Relaxed structures: Fm-3m NiSi2(111) on I41/amd TbPO4(110)

7 cells of NiSi2(111) on 3 of TbPO4(110), with [12-3] along [1-10]; the film is strained by +4.0% and −3.2% in the plane and +0.0% along its normal. The learned potential PET-MAD placed the film on the substrate, for up to three pairs of terminations. DFT then relaxed up to 6 Å on each side of the interface, with the rest of the substrate held and the rest of the film rigid, and the same atoms of each slab alone.

The interface (28 Ni, 96 O, 24 P, 56 Si and 24 Tb atoms), relaxed in r2SCAN+rVV10:
228
Lattice="-8.2698 5.132 0 -0.6423 -10.264 0 0 0 44.8" pbc="T T F"
O -1.855 -9.006 6.674
O -1.959 -6.4 6.663
O -4.398 -3.874 6.674
O -4.501 -1.268 6.663
O -6.94 1.258 6.674
O -7.044 3.864 6.663
P -1.913 -7.7 7.466
P -4.455 -2.568 7.466
P -6.998 2.564 7.466
Tb -6.052 -5.133 7.669
Tb -0.325 -5.133 7.669
Tb -2.867 -0.001 7.669
O -3.192 -7.977 8.357
O -0.643 -7.417 8.368
O -5.734 -2.845 8.357
O -3.186 -2.285 8.368
O -8.277 2.287 8.357
O -5.729 2.847 8.368
O -4.432 -5.478 9.175
O -7.671 -4.783 9.17
O -1.944 -4.783 9.17
O -6.974 -0.346 9.175
O -1.247 -0.346 9.175
O -4.487 0.349 9.17
P -3.186 -5.131 10.015
Tb -7.32 -2.566 9.986
Tb -1.592 -2.566 9.986
P -5.729 0.001 10.015
P -0.001 0.001 10.015
Tb -4.135 2.566 9.986
O -0.848 -8.999 10.864
O -2.977 -6.398 10.86
O -3.391 -3.867 10.864
O -5.52 -1.266 10.86
O -5.933 1.265 10.864
O -8.062 3.867 10.86
O -5.838 -6.396 11.571
O -6.259 -3.869 11.57
O -0.531 -3.869 11.57
O -8.38 -1.264 11.571
O -2.653 -1.264 11.571
O -3.074 1.263 11.57
Tb -1.913 -7.698 12.427
P -6.048 -5.132 12.427
P -0.321 -5.132 12.427
Tb -4.456 -2.566 12.427
P -2.864 0 12.427
Tb -6.998 2.566 12.427
O -7.276 -5.495 13.278
O -1.549 -5.495 13.278
O -4.821 -4.769 13.278
O -4.091 -0.363 13.278
O -7.363 0.363 13.278
O -1.636 0.363 13.278
O -3.55 -7.335 14.008
O -8.547 -2.929 14.008
O -2.82 -2.929 14.008
O -6.092 -2.203 14.008
O -0.365 -2.203 14.008
O -5.363 2.203 14.008
Tb -3.185 -5.132 14.86
P -7.32 -2.566 14.86
P -1.592 -2.566 14.86
Tb -5.727 0 14.86
Tb 0 0 14.86
P -4.135 2.566 14.86
O -4.997 -6.437 15.712
O -7.1 -3.827 15.712
O -1.372 -3.827 15.712
O -7.54 -1.305 15.712
O -1.812 -1.305 15.712
O -3.915 1.305 15.712
O -1.694 -8.959 16.441
O -2.134 -6.437 16.441
O -4.236 -3.827 16.441
O -4.676 -1.305 16.441
O -6.779 1.305 16.441
O -7.219 3.827 16.441
P -1.913 -7.698 17.293
Tb -6.048 -5.132 17.293
Tb -0.321 -5.132 17.293
P -4.456 -2.566 17.293
Tb -2.864 0 17.293
P -6.998 2.566 17.293
O -3.141 -8.061 18.145
O -0.686 -7.335 18.145
O -5.684 -2.929 18.145
O -3.228 -2.203 18.145
O -8.226 2.203 18.145
O -5.771 2.929 18.145
O -4.412 -5.495 18.874
O -7.684 -4.769 18.874
O -1.957 -4.769 18.874
O -6.955 -0.363 18.874
O -1.228 -0.363 18.874
O -4.5 0.363 18.874
P -3.185 -5.132 19.726
Tb -7.32 -2.566 19.726
Tb -1.592 -2.566 19.726
P -5.727 0 19.726
P 0 0 19.726
Tb -4.135 2.566 19.726
O -0.859 -8.998 20.576
O -2.957 -6.393 20.579
O -3.407 -3.865 20.576
O -5.503 -1.263 20.578
O -5.952 1.262 20.577
O -8.053 3.866 20.574
O -5.813 -6.378 21.296
O -6.289 -3.85 21.322
O -2.616 -1.27 21.334
O -3.086 1.254 21.317
O -0.547 -3.879 21.367
O -8.353 -1.254 21.38
Tb -1.891 -7.678 22.16
P -6.057 -5.127 22.155
Tb -4.452 -2.553 22.154
P -8.586 0.004 22.249
P -2.838 0.004 22.177
Tb -7.009 2.548 22.151
O -7.302 -5.52 22.974
O -4.826 -4.726 23
O -4.052 -0.39 23.044
O -1.588 0.39 22.994
O -1.555 -5.483 23.099
O -7.364 0.366 23.115
O -3.522 -7.264 23.649
O -5.359 2.129 23.615
O -2.834 -3.005 23.789
O -0.334 -2.272 23.828
O -6.073 -2.092 23.753
O -8.577 -2.842 23.863
P -4.786 -7.671 24.479
Tb -3.292 -5.169 24.625
Tb -8.896 -5.139 24.574
P -7.23 -2.655 24.604
P -1.644 -2.48 24.623
Tb -5.603 0.068 24.678
O -5.105 -6.379 25.204
O -6.953 -3.987 25.231
O -1.88 -1.175 25.322
O -3.852 1.356 25.304
O -1.48 -3.701 25.644
O -7.353 -1.465 25.668
Si -1.491 -3.632 27.426
Si -7.533 -1.473 27.436
Si -3.808 -0.736 27.427
Si -6.114 2.183 27.401
Si -0.714 -10.198 27.536
Si -2.946 -7.265 27.475
Si -5.228 -4.345 27.508
Ni -5.015 -6.579 28.231
Ni -1.266 -5.819 28.192
Ni -3.516 -2.935 28.203
Ni -5.846 -0.01 28.161
Ni -2.119 0.789 28.25
Ni -8.098 2.962 28.221
Ni -7.262 -3.616 28.299
Si -1.067 -8.039 28.929
Si -7.057 -5.842 28.909
Si -3.332 -5.136 28.945
Si -5.564 -2.179 28.903
Si -1.869 -1.411 28.869
Si -7.846 0.777 28.873
Si -4.183 1.485 28.879
Si -5.046 -6.578 30.494
Si -1.318 -5.837 30.479
Si -7.318 -3.636 30.534
Si -3.584 -2.924 30.485
Si -5.856 0.017 30.458
Si -2.144 0.762 30.506
Si -8.131 2.956 30.49
Ni -1.907 -1.451 31.249
Ni -7.898 0.744 31.247
Ni -1.103 -8.044 31.278
Ni -7.091 -5.853 31.271
Ni -3.361 -5.129 31.285
Ni -5.618 -2.178 31.266
Ni -4.193 1.479 31.256
Si -3.152 -7.33 32.035
Si -5.407 -4.391 32.031
Si -1.674 -3.655 32.022
Si -7.674 -1.456 32.024
Si -3.949 -0.719 32.026
Si -0.231 0.009 32.021
Si -6.231 2.207 32.029
Si -1.141 -8.057 33.589
Si -7.14 -5.858 33.589
Si -3.412 -5.125 33.589
Si -5.683 -2.192 33.589
Si -1.955 -1.459 33.589
Si -7.954 0.74 33.589
Si -4.226 1.474 33.589
Ni -3.187 -7.33 34.34
Ni -5.458 -4.397 34.34
Ni -1.731 -3.664 34.34
Ni -7.729 -1.465 34.34
Ni -4.002 -0.732 34.34
Ni -0.274 0.001 34.34
Ni -6.273 2.201 34.34
Si -5.224 -6.605 35.137
Si -1.496 -5.872 35.137
Si -7.495 -3.672 35.137
Si -3.767 -2.939 35.137
Si -6.038 -0.006 35.137
Si -2.31 0.727 35.137
Si -8.309 2.926 35.137
Si -3.16 -7.322 36.7
Si -5.431 -4.389 36.7
Si -1.704 -3.656 36.7
Si -7.702 -1.457 36.7
Si -3.975 -0.724 36.7
Si -0.247 0.009 36.7
Si -6.246 2.209 36.7
Ni -5.206 -6.595 37.42
Ni -1.478 -5.862 37.42
Ni -7.477 -3.662 37.42
Ni -3.749 -2.929 37.42
Ni -6.02 0.004 37.42
Ni -2.293 0.737 37.42
Ni -8.291 2.936 37.42
Si -1.248 -8.075 38.18
Si -7.247 -5.876 38.18
Si -3.519 -5.142 38.18
Si -5.79 -2.21 38.18
Si -2.062 -1.477 38.18
Si -8.061 0.723 38.18
Si -4.333 1.456 38.18

The strained slab of Fm-3m NiSi2(111) alone (28 Ni and 56 Si atoms), relaxed in r2SCAN+rVV10:
84
Lattice="-8.2698 5.132 0 -0.6423 -10.264 0 0 0 24" pbc="T T F"
Si -2.884 -7.257 6.673
Si -8.883 -5.057 6.673
Si -5.155 -4.324 6.673
Si -1.427 -3.591 6.673
Si -7.426 -1.392 6.673
Si -3.698 -0.659 6.673
Si -5.969 2.274 6.673
Ni -4.914 -6.529 7.383
Ni -1.186 -5.796 7.383
Ni -7.185 -3.596 7.383
Ni -3.457 -2.863 7.383
Ni -5.728 0.07 7.383
Ni -2 0.803 7.383
Ni -7.999 3.002 7.383
Si -0.957 -7.997 8.1
Si -6.956 -5.797 8.1
Si -3.228 -5.064 8.1
Si -5.499 -2.132 8.1
Si -1.771 -1.398 8.1
Si -7.77 0.801 8.1
Si -4.042 1.534 8.1
Si -4.93 -6.541 9.672
Si -1.202 -5.808 9.672
Si -7.201 -3.609 9.672
Si -3.473 -2.875 9.672
Si -5.744 0.057 9.672
Si -2.016 0.79 9.672
Si -8.015 2.99 9.672
Ni -0.974 -8.014 10.443
Ni -6.973 -5.814 10.443
Ni -3.245 -5.081 10.443
Ni -5.516 -2.148 10.443
Ni -1.788 -1.415 10.443
Ni -7.787 0.784 10.443
Ni -4.059 1.517 10.443
Si -3.019 -7.284 11.22
Si -5.29 -4.352 11.22
Si -1.562 -3.619 11.22
Si -7.561 -1.419 11.22
Si -3.833 -0.686 11.22
Si -0.105 0.047 11.22
Si -6.104 2.247 11.22
Si -1 -8.018 12.777
Si -6.999 -5.818 12.777
Si -3.271 -5.085 12.777
Si -5.542 -2.152 12.777
Si -1.814 -1.419 12.777
Si -7.813 0.78 12.777
Si -4.085 1.513 12.777
Ni -3.046 -7.29 13.528
Ni -5.317 -4.358 13.528
Ni -1.589 -3.624 13.528
Ni -7.588 -1.425 13.528
Ni -3.86 -0.692 13.528
Ni -0.133 0.041 13.528
Ni -6.131 2.241 13.528
Si -5.083 -6.565 14.324
Si -1.355 -5.832 14.324
Si -7.354 -3.632 14.324
Si -3.626 -2.899 14.324
Si -5.897 0.033 14.324
Si -2.169 0.767 14.324
Si -8.168 2.966 14.324
Si -3.019 -7.282 15.887
Si -5.29 -4.35 15.887
Si -1.562 -3.617 15.887
Si -7.561 -1.417 15.887
Si -3.834 -0.684 15.887
Si -0.106 0.049 15.887
Si -6.105 2.249 15.887
Ni -5.065 -6.555 16.608
Ni -1.337 -5.822 16.608
Ni -7.336 -3.622 16.608
Ni -3.608 -2.889 16.608
Ni -5.879 0.043 16.608
Ni -2.151 0.776 16.608
Ni -8.15 2.976 16.608
Si -1.107 -8.035 17.368
Si -7.105 -5.836 17.368
Si -3.378 -5.103 17.368
Si -5.649 -2.17 17.368
Si -1.921 -1.437 17.368
Si -7.92 0.762 17.368
Si -4.192 1.496 17.368
